Relaxed structures: Fm-3m LaSe(100) on P41212 Ti5Si4(001)

5 cells of LaSe(100) on 2 of Ti5Si4(001), with [031] along [110]; the film is strained by −1.8% and −1.8% in the plane and +0.7% along its normal. The learned potential PET-MAD placed the film on the substrate, for up to three pairs of terminations. DFT then relaxed up to 6 Å on each side of the interface, with the rest of the substrate held and the rest of the film rigid, and the same atoms of each slab alone.

The interface (20 La, 20 Se, 32 Si and 40 Ti atoms), relaxed in r2SCAN+rVV10:
112
Lattice="6.6787 6.6787 0 -6.6787 6.6787 0 0 0 38.4" pbc="T T F"
Si -1.523 2.876 7.666
Si -1.523 9.555 7.666
Ti -3.345 7.693 7.754
Ti 3.333 7.693 7.754
Si -5.164 5.889 8.045
Si 1.514 5.889 8.045
Ti -0.052 1.047 8.508
Ti -0.052 7.725 8.508
Ti -3.32 4.354 8.572
Ti 3.359 4.354 8.572
Si 1.943 2.44 9.222
Si 1.943 9.119 9.222
Si -1.94 6.331 9.291
Si 4.739 6.331 9.291
Ti -0.025 4.37 9.564
Ti -0.026 11.049 9.564
Ti -2.202 8.864 10.081
Ti 4.477 8.864 10.081
Ti -4.337 6.73 10.521
Ti 2.342 6.73 10.521
Si 0.281 2.024 10.846
Si 0.281 8.703 10.846
Si -2.374 4.701 10.983
Si 4.305 4.701 10.983
Ti 2.358 3.323 11.579
Ti -0.988 6.707 11.63
Ti 5.69 6.707 11.63
Ti 2.358 10.002 11.579
Si 0.943 5.302 12.156
Si 0.943 11.981 12.156
Si -3.032 8.018 12.35
Si 3.647 8.018 12.35
Ti -1.033 3.322 12.714
Ti -1.033 10.001 12.714
Ti 1.143 1.143 13.104
Ti 1.143 7.822 13.104
Ti -3.357 5.646 13.493
Ti 3.322 5.646 13.493
Si 1.36 3.662 13.888
Si 1.322 10.325 13.87
Si -1.38 7.622 14.059
Si 5.3 7.639 14.053
Ti 0.023 5.681 14.583
Ti 3.298 9.023 14.645
Ti 0.026 12.373 14.562
Ti -3.353 9.027 14.693
Si -1.974 4.274 15.191
Si -1.978 10.989 15.208
Si -4.657 6.989 15.352
Si 2.016 6.955 15.364
Ti 0.065 2.337 15.711
Ti -0.003 9.013 15.738
Ti 2.179 11.152 16.121
Ti 2.223 4.495 16.199
Ti -2.35 6.567 16.613
Ti 4.431 6.724 16.554
Si -0.352 4.671 16.872
Si -0.365 11.431 16.859
Si 2.345 8.629 17.007
Si -4.263 8.668 17.13
Ti -2.352 3.292 17.621
Ti -5.645 6.597 17.593
Ti 1.031 6.559 17.696
Ti -2.242 10.019 17.667
Si -0.701 1.581 18.199
Si -0.981 7.895 18.387
Ti 0.712 9.89 18.46
Si -3.858 5.103 18.57
Si 3.221 5.423 18.564
Ti 1.128 3.699 18.691
Ti -1.344 5.354 19.106
Ti 5.822 5.887 19.126
La -3.402 7.748 20.29
La 0.737 6.486 21.075
La -0.833 2.459 21.198
La 2.035 10.614 21.328
Se 1.844 3.575 21.407
La 4.462 4.899 21.407
Se -6.221 6.454 21.486
Se -1.98 5.287 21.625
Se 3.283 7.811 21.598
Se -0.655 9.069 21.577
Se 0.625 6.419 24.431
Se -0.744 2.438 24.454
La 1.935 3.738 24.482
Se 4.609 5.09 24.521
La -6.09 6.448 24.515
Se -3.412 7.771 24.476
La -0.721 9.09 24.527
Se 1.936 10.452 24.49
La -2.067 5.117 24.554
La 3.276 7.774 24.558
La -0.731 2.425 27.602
Se 1.941 3.76 27.555
Se -2.066 5.096 27.555
La 4.612 5.097 27.602
Se -6.074 6.432 27.555
La 0.604 6.433 27.602
La -3.403 7.768 27.602
Se 3.276 7.768 27.555
Se -0.731 9.103 27.555
La 1.94 10.44 27.602
La 1.94 3.766 30.469
La -2.067 5.101 30.469
La -6.075 6.437 30.469
La 3.276 7.773 30.469
La -0.732 9.108 30.469
Se -0.731 2.429 30.787
Se 4.612 5.101 30.787
Se 0.605 6.437 30.787
Se -3.402 7.772 30.787
Se 1.941 10.444 30.787

The strained slab of Fm-3m LaSe(100) alone (20 La and 20 Se atoms), relaxed in r2SCAN+rVV10:
40
Lattice="6.6787 6.6787 0 -6.6787 6.6787 0 0 0 23.04" pbc="T T F"
Se 1.981 3.763 6.722
Se -2.026 5.099 6.722
Se -6.033 6.434 6.722
Se 3.317 7.77 6.722
Se -0.69 9.106 6.722
La -0.69 2.427 7.077
La 4.653 5.099 7.077
La 0.646 6.434 7.077
La -3.361 7.77 7.077
La 1.982 10.442 7.077
La 1.982 3.761 9.878
La -2.026 5.097 9.878
La -6.033 6.433 9.878
La 3.317 7.769 9.878
La -0.69 9.104 9.878
Se -0.69 2.426 10.035
Se 4.653 5.097 10.035
Se 0.646 6.433 10.035
Se -3.361 7.769 10.035
Se 1.982 10.44 10.035
Se 1.983 3.759 13.011
Se -2.025 5.095 13.011
Se -6.032 6.43 13.011
Se 3.318 7.766 13.011
Se -0.689 9.102 13.011
La -0.689 2.424 13.057
La 4.654 5.095 13.057
La 0.646 6.431 13.057
La -3.361 7.767 13.057
La 1.982 10.438 13.057
La 1.982 3.764 15.924
La -2.025 5.1 15.924
La -6.033 6.436 15.924
La 3.318 7.771 15.924
La -0.69 9.107 15.924
Se -0.689 2.428 16.242
Se 4.654 5.099 16.242
Se 0.647 6.435 16.242
Se -3.36 7.771 16.242
Se 1.983 10.442 16.242

The interface (20 La, 20 Se, 32 Si and 40 Ti atoms), relaxed in r2SCAN+rVV10:
112
Lattice="6.6787 6.6787 0 -6.6787 6.6787 0 0 0 38.4" pbc="T T F"
Ti 2.132 4.404 7.566
Ti 2.132 11.082 7.566
Si -0.348 4.856 8.024
Si -0.348 11.535 8.024
Ti -2.399 6.627 8.141
Ti 4.28 6.627 8.141
Si -4.144 8.606 8.342
Si 2.535 8.606 8.342
Ti -2.258 3.427 8.895
Ti -2.258 10.106 8.895
Ti -5.616 6.709 8.996
Ti 1.062 6.709 8.996
Si -0.939 1.372 9.613
Si -0.939 8.051 9.613
Si -3.679 5.273 9.748
Si 3 5.273 9.748
Ti 1.043 3.377 10.007
Ti 1.043 10.056 10.007
Ti -1.138 5.537 10.468
Ti -1.138 12.216 10.468
Ti -3.3 7.701 10.895
Ti 3.379 7.701 10.895
Si -1.327 3.057 11.245
Si -1.327 9.735 11.245
Si -5.309 5.729 11.422
Si 1.37 5.729 11.422
Ti -0.024 0.992 11.972
Ti -0.024 7.671 11.972
Ti -3.312 4.324 12.065
Ti 3.367 4.324 12.065
Si 1.964 2.391 12.568
Si 1.964 9.07 12.568
Si -2 6.374 12.745
Si 4.679 6.374 12.745
Ti -0.017 4.372 13.123
Ti -0.017 11.051 13.123
Ti -2.196 2.196 13.513
Ti -2.196 8.875 13.513
Ti -4.354 6.71 13.935
Ti 2.322 6.699 13.903
Si 0.331 2.004 14.272
Si 0.31 8.677 14.27
Si -2.392 4.723 14.467
Si 4.302 4.72 14.463
Ti 2.363 3.313 14.998
Ti 5.69 6.715 15.049
Ti 2.337 10.002 14.992
Ti -0.992 6.691 15.088
Si 1 5.313 15.607
Si 0.929 11.991 15.606
Si 3.628 8.002 15.745
Si -3.045 8.028 15.829
Ti -0.935 3.326 16.097
Ti -1.013 9.952 16.116
Ti 1.132 7.841 16.538
Ti 1.135 1.175 16.555
Ti 3.407 5.609 16.954
Ti -3.42 5.663 16.962
Si 1.327 10.407 17.326
Si 1.462 3.716 17.375
Si 5.277 7.645 17.427
Si -1.435 7.569 17.51
Ti 0.065 5.686 17.958
Ti 3.257 9.066 17.985
Ti -0.03 12.381 18.021
Ti -3.396 8.972 18.241
Si -1.919 4.261 18.474
Si -1.764 10.765 18.661
Si 2.114 6.995 18.782
Ti -0.106 2.522 18.896
Si -4.868 7.094 18.943
Ti 0.21 8.774 18.927
La -2.109 6.321 20.605
La 2.105 4.855 20.787
La 3.36 8.908 21.201
Se -0.548 3.532 21.545
Se 0.541 7.642 21.56
La -0.689 10.372 21.557
La 0.776 0.83 21.654
Se 4.644 6.308 21.739
Se -3.268 8.932 21.747
Se -4.555 4.857 21.771
Se 2.022 4.911 24.544
Se 3.367 8.916 24.531
La -0.638 3.581 24.611
Se -1.965 6.251 24.589
La 0.688 7.581 24.602
Se 0.689 0.909 24.702
La -4.625 4.916 24.709
La 4.688 6.244 24.701
La -3.307 8.922 24.703
Se -0.626 10.256 24.66
La 0.698 0.906 27.74
Se -0.637 3.577 27.694
Se -4.644 4.913 27.694
La 2.034 4.913 27.74
La -1.973 6.249 27.74
Se 4.706 6.248 27.694
Se 0.699 7.584 27.694
Se -3.308 8.92 27.694
La 3.37 8.92 27.74
La -0.637 10.256 27.74
La -0.638 3.582 30.607
La -4.645 4.918 30.607
La 4.705 6.253 30.607
La 0.698 7.589 30.607
La -3.309 8.925 30.607
Se 0.699 0.91 30.925
Se 2.035 4.917 30.925
Se -1.972 6.253 30.925
Se 3.37 8.925 30.925
Se -0.637 10.26 30.925

The interface (20 La, 20 Se, 32 Si and 40 Ti atoms), relaxed in r2SCAN+rVV10:
112
Lattice="6.6787 6.6787 0 -6.6787 6.6787 0 0 0 38.4" pbc="T T F"
Si -5.188 5.889 7.617
Si 1.491 5.889 7.617
Ti -0.103 0.994 7.926
Ti -0.103 7.673 7.926
Ti -3.391 4.314 8.001
Ti 3.288 4.314 8.001
Si 1.992 2.284 8.51
Si 1.992 8.963 8.51
Si -2.076 6.37 8.597
Si 4.603 6.37 8.597
Ti -0.01 4.422 9.133
Ti -0.01 11.101 9.133
Ti -2.178 2.222 9.405
Ti -2.178 8.901 9.405
Ti -4.351 6.715 9.962
Ti 2.328 6.715 9.962
Si 0.287 2.022 10.197
Si 0.287 8.701 10.197
Si -2.38 4.702 10.341
Si 4.299 4.702 10.341
Ti 2.348 3.311 10.921
Ti 2.348 9.99 10.921
Ti -1.004 6.71 10.98
Ti 5.675 6.71 10.98
Si 0.927 5.298 11.556
Si 0.927 11.976 11.556
Si -3.023 8.033 11.715
Si 3.656 8.033 11.715
Ti -1.04 3.318 12.081
Ti -1.04 9.996 12.081
Ti 1.143 1.149 12.482
Ti 1.143 7.827 12.482
Ti -3.357 5.646 12.865
Ti 3.322 5.646 12.865
Si 1.33 3.642 13.242
Si 1.33 10.321 13.242
Si -1.374 7.63 13.413
Si 5.304 7.63 13.413
Ti 0.022 5.69 13.943
Ti -3.378 9.016 14.031
Ti 3.316 9.021 14.012
Ti 0.005 12.354 13.972
Si -1.957 4.279 14.524
Si -1.998 10.985 14.603
Si 2.022 6.957 14.718
Si -4.686 6.95 14.758
Ti 0.054 2.3 15.137
Ti 0.022 9.033 15.078
Ti 2.186 11.148 15.546
Ti 2.188 4.482 15.551
Ti -2.356 6.578 15.924
Ti 4.378 6.701 15.935
Si -0.329 4.71 16.242
Si -0.393 11.44 16.322
Si -4.266 8.588 16.439
Si 2.429 8.607 16.371
Ti -2.264 3.263 16.871
Ti 1.026 6.646 17.023
Ti -2.417 10.113 17.064
Ti -5.575 6.521 17.182
Si -0.933 8.061 17.367
Si -0.845 1.26 17.823
Ti 1.031 3.42 17.941
Ti 0.937 9.98 17.859
Si 2.984 5.482 17.994
Si -3.62 5.11 18.058
Ti -1.061 5.73 18.5
Ti -3.259 7.584 18.635
Ti 5.375 5.445 18.737
Ti 3.422 8.147 18.739
Si -1.194 3.208 19.124
Si -1.242 9.398 19.206
La -0.277 1.067 20.974
La 2.251 6.157 20.963
La 0.985 10.283 21.157
La -1.799 4.854 21.465
Se 5.064 5.133 21.477
Se -4.324 6.39 21.484
Se 3.538 8.767 21.513
La -2.908 9.066 21.565
Se 1.033 3.622 21.732
Se -0.294 7.487 21.663
Se 1.02 10.292 24.448
Se -0.326 0.951 24.454
La -4.335 6.306 24.54
Se 2.36 6.262 24.489
La 3.669 8.934 24.526
La -1.643 11.634 24.525
La 1.019 3.605 24.645
Se -1.668 4.938 24.566
La -0.306 7.6 24.588
Se -2.977 8.951 24.606
La -0.316 0.929 27.643
Se 1.019 3.601 27.596
La -1.652 4.936 27.643
Se -4.324 6.273 27.596
La 2.356 6.272 27.643
Se -0.317 7.609 27.596
La -2.987 8.944 27.643
Se 3.691 8.944 27.596
La 1.02 10.279 27.643
Se -1.652 11.616 27.596
La 1.024 3.6 30.51
La -4.319 6.272 30.51
La -0.311 7.608 30.51
La 3.696 8.944 30.51
La -1.647 11.615 30.51
Se -0.312 0.93 30.828
Se -1.647 4.937 30.828
Se 2.36 6.273 30.828
Se -2.983 8.944 30.828
Se 1.024 10.28 30.828
